Relaxed structures: Pmmn Cu3Al(100) on P63/mmc V2AlC(0001)

2 cells of Cu3Al(100) on 6 of V2AlC(0001), with [010] along [1-100]; the film is strained by −2.1% and −4.0% in the plane and +1.6% along its normal. The learned potential PET-MAD placed the film on the substrate, for up to three pairs of terminations. DFT then relaxed up to 6 Å on each side of the interface, with the rest of the substrate held and the rest of the film rigid, and the same atoms of each slab alone.

The interface (24 Al, 12 C, 36 Cu and 24 V atoms), relaxed in r2SCAN+rVV10:
96
Lattice="0 4.9878 0 -8.6392 0 0 0 0 38.4" pbc="T T F"
Al -8.638 1.667 7.242
Al -5.758 1.667 7.242
Al -2.878 1.667 7.242
Al -7.198 4.161 7.242
Al -4.318 4.161 7.242
Al -1.438 4.161 7.242
V -7.199 0.833 9.447
V -4.319 0.833 9.447
V -1.439 0.833 9.447
V -5.759 3.327 9.447
V -2.879 3.327 9.447
V 0.001 3.327 9.447
C -5.759 0.004 10.57
C -2.88 0.004 10.57
C 0 0.004 10.57
C -7.199 2.497 10.57
C -4.319 2.497 10.57
C -1.44 2.497 10.57
V -5.759 1.665 11.702
V -2.879 1.665 11.702
V 0 1.665 11.702
V -7.199 4.159 11.702
V -4.319 4.159 11.702
V -1.44 4.159 11.702
Al -7.199 0.831 13.85
Al -4.32 0.831 13.85
Al -1.44 0.831 13.85
Al -5.76 3.325 13.85
Al -2.88 3.325 13.85
Al 0 3.325 13.85
V -5.773 1.647 16.011
V -2.869 1.649 16.011
V 0 1.664 16.003
V -7.191 4.144 16.012
V -1.451 4.141 16.014
V -4.319 4.152 16.002
C -4.321 2.47 17.092
C -0.002 4.979 17.094
C -7.194 2.484 17.165
C -1.446 2.486 17.169
C -5.773 4.978 17.162
C -2.868 4.974 17.16
V -4.318 0.812 18.214
V -1.385 0.814 18.244
V -8.635 3.341 18.223
V -5.703 3.306 18.239
V -2.942 3.303 18.248
V -7.263 0.813 18.252
Cu -4.34 4.531 20.414
Cu -0.021 4.631 20.439
Cu -6.373 0.839 20.525
Cu -2.304 0.856 20.517
Al -0.021 2.005 20.472
Al -4.34 2.163 20.477
Cu -6.627 3.348 20.512
Cu -2.05 3.366 20.519
Cu -5.014 0.837 22.629
Cu -0.764 0.828 22.607
Cu -7.197 2.069 22.64
Cu -2.877 2.095 22.644
Cu -5.084 3.33 22.601
Cu -0.696 3.321 22.63
Al -2.896 4.548 22.638
Al -7.214 4.603 22.649
Cu -6.46 0.82 24.762
Cu -2.156 0.819 24.76
Al -8.634 2.059 24.753
Al -4.314 2.079 24.755
Cu -6.476 3.322 24.761
Cu -2.143 3.322 24.761
Cu -4.323 4.56 24.753
Cu -0.004 4.565 24.757
Cu -5.042 0.826 26.878
Cu -0.722 0.826 26.878
Cu -7.197 2.071 26.878
Cu -2.877 2.071 26.878
Cu -5.042 3.317 26.877
Cu -0.723 3.317 26.877
Al -7.195 4.566 26.878
Al -2.875 4.566 26.878
Cu -6.485 0.817 28.983
Cu -2.166 0.817 28.983
Al -4.332 2.073 28.988
Al -0.012 2.073 28.988
Cu -6.485 3.328 28.983
Cu -2.165 3.328 28.983
Cu -4.321 4.565 28.981
Cu -0.001 4.565 28.981
Cu -5.029 0.825 31.103
Cu -0.71 0.825 31.103
Cu -7.189 2.07 31.093
Cu -2.87 2.07 31.093
Cu -5.03 3.315 31.105
Cu -0.71 3.315 31.105
Al -7.191 4.565 31.208
Al -2.872 4.565 31.208

The strained slab of Pmmn Cu3Al(100) alone (12 Al and 36 Cu atoms), relaxed in r2SCAN+rVV10:
48
Lattice="0 4.9878 0 -8.6392 0 0 0 0 24" pbc="T T F"
Al -8.63 2.033 6.565
Al -4.31 2.033 6.565
Cu -6.48 0.786 6.702
Cu -2.161 0.786 6.702
Cu -6.48 3.28 6.702
Cu -2.161 3.28 6.702
Cu -8.637 4.527 6.707
Cu -4.317 4.527 6.707
Cu -5.057 0.799 8.806
Cu -0.738 0.799 8.806
Cu -7.22 2.034 8.837
Cu -2.9 2.034 8.837
Cu -5.057 3.269 8.806
Cu -0.738 3.269 8.806
Al -7.211 4.528 8.827
Al -2.892 4.528 8.827
Cu -6.488 0.783 10.935
Cu -2.169 0.783 10.935
Cu -6.489 3.286 10.935
Cu -2.169 3.286 10.935
Cu -4.343 4.528 10.924
Cu -0.023 4.528 10.924
Al -4.333 2.034 10.952
Al -0.013 2.034 10.952
Cu -5.046 0.789 13.055
Cu -0.726 0.789 13.055
Cu -7.201 2.034 13.055
Cu -2.881 2.034 13.055
Cu -5.046 3.28 13.055
Cu -0.727 3.28 13.055
Al -7.199 4.529 13.056
Al -2.879 4.529 13.056
Cu -6.489 0.78 15.16
Cu -2.17 0.78 15.16
Al -4.336 2.036 15.165
Al -0.016 2.036 15.165
Cu -6.489 3.291 15.16
Cu -2.169 3.291 15.16
Cu -4.325 4.528 15.158
Cu -0.005 4.528 15.158
Cu -5.034 0.788 17.281
Cu -0.714 0.788 17.281
Cu -7.193 2.033 17.27
Cu -2.874 2.033 17.27
Cu -5.034 3.278 17.282
Cu -0.714 3.278 17.282
Al -7.195 4.528 17.385
Al -2.876 4.528 17.385
